Relaxed structures from a DFT study of Mn at the Σ5 (310)[001] symmetric tilt grain boundary in bcc Mo

They can include metastable forms and reference structures, such as a clean host or a free molecule. Learned potentials proposed many of the starting structures, and made any amorphous part.

A slab (MnMo129, net moment 3.9 μB), relaxed in r2SCAN with the first 15 atoms held:
130
Lattice="7.8769 4.9818 0 -7.8769 4.9818 0 0 0 37.72" pbc="T T F"
Mo -1.161 1.522 17.173
Mo 1.989 1.522 17.173
Mo -2.737 6.504 17.173
Mo 0.414 6.504 17.173
Mo 3.565 6.504 17.173
Mo -4.721 4.457 18.357
Mo -1.57 4.457 18.357
Mo 1.581 4.457 18.357
Mo 4.732 4.457 18.357
Mo 0.005 9.439 18.357
Mo -1.973 1.498 19.564
Mo 1.178 1.498 19.564
Mo -3.548 6.48 19.564
Mo -0.397 6.48 19.564
Mo 2.754 6.48 19.564
Mn 1.901 8.52 6.302
Mo -2.878 3.436 6.514
Mo 0.326 3.388 6.487
Mo 3.477 3.39 6.487
Mo -1.2 8.415 6.51
Mo 1.899 1.546 7.281
Mo -1.247 1.581 7.291
Mo 0.292 6.514 7.336
Mo 3.502 6.511 7.338
Mo -2.834 6.563 7.291
Mo -1.256 4.503 8.239
Mo 1.899 4.499 8.235
Mo 5.052 4.503 8.24
Mo -4.388 4.524 8.278
Mo 0.306 9.506 8.278
Mo 1.9 7.487 9.235
Mo -2.833 2.483 9.297
Mo 0.324 2.508 9.286
Mo 3.475 2.509 9.286
Mo -1.243 7.465 9.297
Mo -5.977 5.486 10.265
Mo -2.826 5.483 10.264
Mo 0.321 5.489 10.272
Mo 3.478 5.489 10.274
Mo 6.626 5.483 10.263
Mo -4.404 3.504 11.272
Mo -1.251 3.506 11.265
Mo 1.901 3.505 11.27
Mo 5.055 3.505 11.265
Mo 0.33 8.485 11.272
Mo 0.32 1.514 12.261
Mo -4.407 6.496 12.261
Mo -1.252 6.495 12.273
Mo 1.895 6.499 12.25
Mo 5.042 6.494 12.274
Mo -5.982 4.503 13.261
Mo -2.832 4.504 13.255
Mo 0.32 4.501 13.261
Mo 3.471 4.5 13.262
Mo 6.623 4.505 13.255
Mo -1.253 2.519 14.249
Mo -2.829 7.5 14.248
Mo 0.322 7.498 14.247
Mo 3.473 7.498 14.247
Mo 1.898 2.516 14.251
Mo 0.328 0.51 15.246
Mo -4.397 5.491 15.246
Mo 1.903 5.492 15.245
Mo -1.246 5.492 15.253
Mo 5.053 5.49 15.253
Mo -2.84 3.52 16.249
Mo 0.311 3.519 16.248
Mo 3.462 3.519 16.249
Mo -1.264 8.502 16.248
Mo 1.886 8.501 16.25
Mo -3.456 3.494 20.467
Mo -0.305 3.493 20.467
Mo 2.846 3.493 20.467
Mo -1.88 8.475 20.467
Mo 1.27 8.475 20.467
Mo -0.319 0.48 21.474
Mo -5.045 5.462 21.474
Mo -1.894 5.462 21.474
Mo 1.257 5.462 21.473
Mo 4.407 5.463 21.474
Mo -1.888 2.494 22.485
Mo 1.263 2.494 22.486
Mo -3.463 7.476 22.485
Mo -0.313 7.475 22.486
Mo 2.838 7.475 22.485
Mo -6.61 4.479 23.461
Mo -3.459 4.479 23.461
Mo -0.308 4.479 23.462
Mo 2.843 4.479 23.461
Mo 5.993 4.479 23.461
Mo -0.309 1.488 24.46
Mo -5.035 6.47 24.46
Mo -1.884 6.47 24.46
Mo 1.266 6.47 24.459
Mo 4.417 6.47 24.46
Mo -5.042 3.486 25.463
Mo -1.891 3.486 25.463
Mo 1.26 3.486 25.463
Mo 4.41 3.486 25.463
Mo -0.316 8.468 25.463
Mo -6.617 5.472 26.452
Mo -3.466 5.472 26.452
Mo -0.315 5.472 26.452
Mo 2.836 5.472 26.452
Mo 5.987 5.472 26.452
Mo -3.461 2.472 27.462
Mo -0.31 2.472 27.462
Mo 2.841 2.472 27.462
Mo -1.885 7.454 27.462
Mo 1.265 7.454 27.462
Mo -5.036 4.467 28.431
Mo -1.885 4.467 28.431
Mo 1.266 4.467 28.431
Mo 4.417 4.467 28.431
Mo -0.31 9.449 28.431
Mo -1.885 1.492 29.476
Mo 1.265 1.492 29.476
Mo -3.461 6.474 29.476
Mo -0.31 6.474 29.476
Mo 2.841 6.474 29.476
Mo -3.466 3.539 30.438
Mo -0.315 3.54 30.438
Mo 2.836 3.54 30.438
Mo -1.89 8.521 30.438
Mo 1.261 8.521 30.438
Mo -0.31 0.395 31.229
Mo -5.036 5.377 31.229
Mo -1.885 5.377 31.229
Mo 1.266 5.377 31.229
Mo 4.417 5.377 31.229

A slab (MnMo130, net moment 3.7 μB), relaxed in r2SCAN with the first 15 atoms held:
131
Lattice="7.8769 4.9818 0 -7.8769 4.9818 0 0 0 37.72" pbc="T T F"
Mo -1.161 1.522 17.173
Mo 1.989 1.522 17.173
Mo -2.737 6.504 17.173
Mo 0.414 6.504 17.173
Mo 3.565 6.504 17.173
Mo -4.721 4.457 18.357
Mo -1.57 4.457 18.357
Mo 1.581 4.457 18.357
Mo 4.732 4.457 18.357
Mo 0.005 9.439 18.357
Mo -1.973 1.498 19.564
Mo 1.178 1.498 19.564
Mo -3.548 6.48 19.564
Mo -0.397 6.48 19.564
Mo 2.754 6.48 19.564
Mn 0.324 0.5 5.395
Mo -2.865 3.427 6.492
Mo 0.328 3.365 6.469
Mo 3.521 3.427 6.493
Mo -1.235 8.427 6.459
Mo 1.889 8.428 6.458
Mo -1.274 1.552 7.277
Mo 1.924 1.552 7.275
Mo -2.837 6.545 7.306
Mo 3.483 6.547 7.306
Mo 0.325 6.56 7.265
Mo -1.253 4.504 8.234
Mo 1.899 4.503 8.233
Mo -4.397 4.507 8.257
Mo 5.044 4.506 8.257
Mo 0.324 9.473 8.262
Mo -2.826 2.5 9.302
Mo 0.326 2.501 9.288
Mo 3.477 2.501 9.303
Mo -1.252 7.474 9.281
Mo 1.905 7.475 9.281
Mo 0.325 5.487 10.246
Mo -5.973 5.492 10.262
Mo -2.818 5.486 10.263
Mo 3.469 5.487 10.263
Mo 6.623 5.491 10.262
Mo -4.398 3.506 11.268
Mo -1.247 3.506 11.267
Mo 1.901 3.507 11.267
Mo 5.053 3.505 11.267
Mo 0.328 8.486 11.266
Mo 0.321 1.513 12.264
Mo -4.407 6.496 12.271
Mo -1.254 6.496 12.262
Mo 1.897 6.496 12.263
Mo 5.049 6.495 12.271
Mo -5.982 4.503 13.26
Mo -2.831 4.505 13.259
Mo 0.321 4.505 13.252
Mo 3.472 4.505 13.259
Mo 6.624 4.503 13.26
Mo -1.252 2.518 14.249
Mo 1.899 2.517 14.249
Mo -2.828 7.501 14.248
Mo 0.323 7.499 14.248
Mo 3.473 7.501 14.248
Mo 0.329 0.51 15.247
Mo -4.397 5.492 15.249
Mo -1.247 5.491 15.248
Mo 1.903 5.491 15.248
Mo 5.054 5.491 15.25
Mo -2.84 3.519 16.249
Mo 0.311 3.519 16.247
Mo 3.461 3.519 16.25
Mo -1.265 8.501 16.25
Mo 1.886 8.501 16.25
Mo -3.456 3.494 20.467
Mo -0.305 3.494 20.467
Mo 2.845 3.494 20.467
Mo -1.881 8.475 20.467
Mo 1.27 8.475 20.467
Mo -0.32 0.481 21.474
Mo -5.046 5.463 21.474
Mo -1.895 5.463 21.474
Mo 1.256 5.463 21.474
Mo 4.407 5.463 21.474
Mo -1.889 2.495 22.485
Mo 1.262 2.494 22.485
Mo -3.464 7.476 22.485
Mo -0.313 7.476 22.485
Mo 2.838 7.476 22.485
Mo -6.61 4.48 23.461
Mo -3.46 4.48 23.461
Mo -0.309 4.48 23.461
Mo 2.842 4.48 23.461
Mo 5.993 4.48 23.461
Mo -0.31 1.489 24.459
Mo -5.036 6.471 24.459
Mo -1.885 6.471 24.459
Mo 1.266 6.471 24.459
Mo 4.416 6.471 24.459
Mo -5.043 3.487 25.462
Mo -1.892 3.487 25.462
Mo 1.258 3.487 25.462
Mo 4.409 3.487 25.462
Mo -0.317 8.469 25.462
Mo -6.618 5.473 26.452
Mo -3.467 5.473 26.452
Mo -0.316 5.473 26.452
Mo 2.835 5.473 26.452
Mo 5.985 5.473 26.452
Mo -3.462 2.473 27.462
Mo -0.312 2.473 27.462
Mo 2.839 2.473 27.462
Mo -1.887 7.455 27.462
Mo 1.264 7.455 27.462
Mo -5.037 4.469 28.431
Mo -1.886 4.469 28.431
Mo 1.264 4.469 28.431
Mo 4.415 4.469 28.431
Mo -0.311 9.45 28.431
Mo -1.887 1.494 29.476
Mo 1.264 1.494 29.476
Mo -3.462 6.476 29.476
Mo -0.312 6.476 29.476
Mo 2.839 6.476 29.476
Mo -3.468 3.541 30.438
Mo -0.317 3.541 30.438
Mo 2.834 3.541 30.438
Mo -1.892 8.523 30.438
Mo 1.259 8.523 30.438
Mo -0.312 0.396 31.228
Mo -5.039 5.378 31.228
Mo -1.888 5.378 31.228
Mo 1.263 5.378 31.228
Mo 4.414 5.378 31.228

A slab (MnMo129, net moment 3.2 μB), relaxed in r2SCAN with the first 15 atoms held:
130
Lattice="7.8769 4.9818 0 -7.8769 4.9818 0 0 0 37.72" pbc="T T F"
Mo -1.161 1.522 17.173
Mo 1.989 1.522 17.173
Mo -2.737 6.504 17.173
Mo 0.414 6.504 17.173
Mo 3.565 6.504 17.173
Mo -4.721 4.457 18.357
Mo -1.57 4.457 18.357
Mo 1.581 4.457 18.357
Mo 4.732 4.457 18.357
Mo 0.005 9.439 18.357
Mo -1.973 1.498 19.564
Mo 1.178 1.498 19.564
Mo -3.548 6.48 19.564
Mo -0.397 6.48 19.564
Mo 2.754 6.48 19.564
Mo -2.822 3.406 6.493
Mo 0.329 3.406 6.493
Mo 3.479 3.406 6.493
Mo -1.247 8.388 6.493
Mo 1.904 8.388 6.493
Mo -1.25 1.57 7.282
Mo 1.901 1.57 7.282
Mo -2.825 6.552 7.282
Mo 0.325 6.552 7.282
Mo 3.476 6.552 7.282
Mo -4.402 4.504 8.246
Mo -1.251 4.504 8.246
Mo 1.899 4.504 8.246
Mo 5.05 4.504 8.246
Mo 0.324 9.486 8.246
Mo -2.824 2.497 9.29
Mo 0.327 2.498 9.29
Mo 3.478 2.497 9.29
Mo -1.249 7.479 9.29
Mo 1.902 7.479 9.29
Mo -5.976 5.486 10.257
Mo -2.825 5.486 10.257
Mo 0.326 5.486 10.257
Mo 3.476 5.486 10.257
Mo 6.627 5.486 10.257
Mo -4.398 3.504 11.27
Mo -1.247 3.504 11.27
Mo 1.903 3.504 11.27
Mo 5.054 3.504 11.27
Mo 0.328 8.486 11.27
Mo 0.321 1.514 12.265
Mo -4.405 6.496 12.265
Mo -1.254 6.496 12.265
Mo 1.897 6.496 12.265
Mo 5.048 6.496 12.265
Mo -5.981 4.505 13.257
Mo -2.83 4.505 13.257
Mo 0.321 4.505 13.257
Mo 3.472 4.505 13.257
Mo 6.622 4.505 13.257
Mo -1.252 2.519 14.249
Mo 1.899 2.519 14.249
Mo -2.827 7.501 14.248
Mo 0.323 7.501 14.248
Mo 3.474 7.501 14.249
Mo 0.328 0.51 15.247
Mo -4.398 5.492 15.247
Mo -1.247 5.492 15.248
Mo 1.903 5.492 15.247
Mo 5.054 5.492 15.247
Mo -2.84 3.519 16.249
Mo 0.311 3.52 16.249
Mo 3.461 3.52 16.249
Mo -1.265 8.501 16.249
Mo 1.886 8.501 16.249
Mo -3.457 3.493 20.468
Mo -0.306 3.492 20.468
Mo 2.845 3.494 20.47
Mo -1.882 8.474 20.465
Mo 1.268 8.476 20.47
Mo -0.321 0.479 21.477
Mo -5.046 5.461 21.469
Mo -1.895 5.463 21.475
Mo 1.255 5.461 21.469
Mo 4.406 5.462 21.477
Mo -1.889 2.492 22.484
Mo 1.263 2.494 22.483
Mo -3.463 7.474 22.486
Mo -0.314 7.474 22.486
Mo 2.836 7.475 22.483
Mo -6.612 4.481 23.465
Mo -3.46 4.477 23.463
Mo -0.31 4.477 23.463
Mo 2.841 4.48 23.464
Mo 5.992 4.477 23.458
Mo -0.313 1.487 24.464
Mo -5.034 6.467 24.452
Mo -1.886 6.471 24.467
Mo 1.261 6.468 24.451
Mo 4.417 6.468 24.464
Mo -5.048 3.482 25.459
Mo -1.894 3.485 25.455
Mo 1.26 3.483 25.459
Mo 4.409 3.484 25.465
Mo -0.32 8.467 25.465
Mo -0.317 5.477 26.45
Mo -6.62 5.473 26.455
Mo -3.467 5.476 26.45
Mo 2.835 5.473 26.455
Mo 5.984 5.472 26.45
Mo 2.847 2.471 27.442
Mo 1.254 7.454 27.443
Mo -3.464 2.48 27.458
Mo -0.312 2.48 27.457
Mo -1.888 7.476 27.488
Mo -5.046 4.46 28.425
Mo -1.887 4.464 28.422
Mo 1.27 4.459 28.425
Mo 4.397 4.474 28.437
Mo -0.298 9.456 28.437
Mo -1.889 1.446 29.482
Mo 1.273 1.512 29.466
Mo -3.471 6.453 29.463
Mo -0.306 6.453 29.463
Mo 2.825 6.494 29.467
Mo -3.472 3.531 30.448
Mo -0.312 3.531 30.449
Mo 2.87 3.559 30.416
Mo 1.224 8.542 30.418
Mn -1.891 8.486 30.518
Mo -0.214 0.596 31.219
Mo -5.025 5.354 31.22
Mo -1.889 5.378 31.211
Mo 1.247 5.353 31.22
Mo 4.313 5.581 31.219
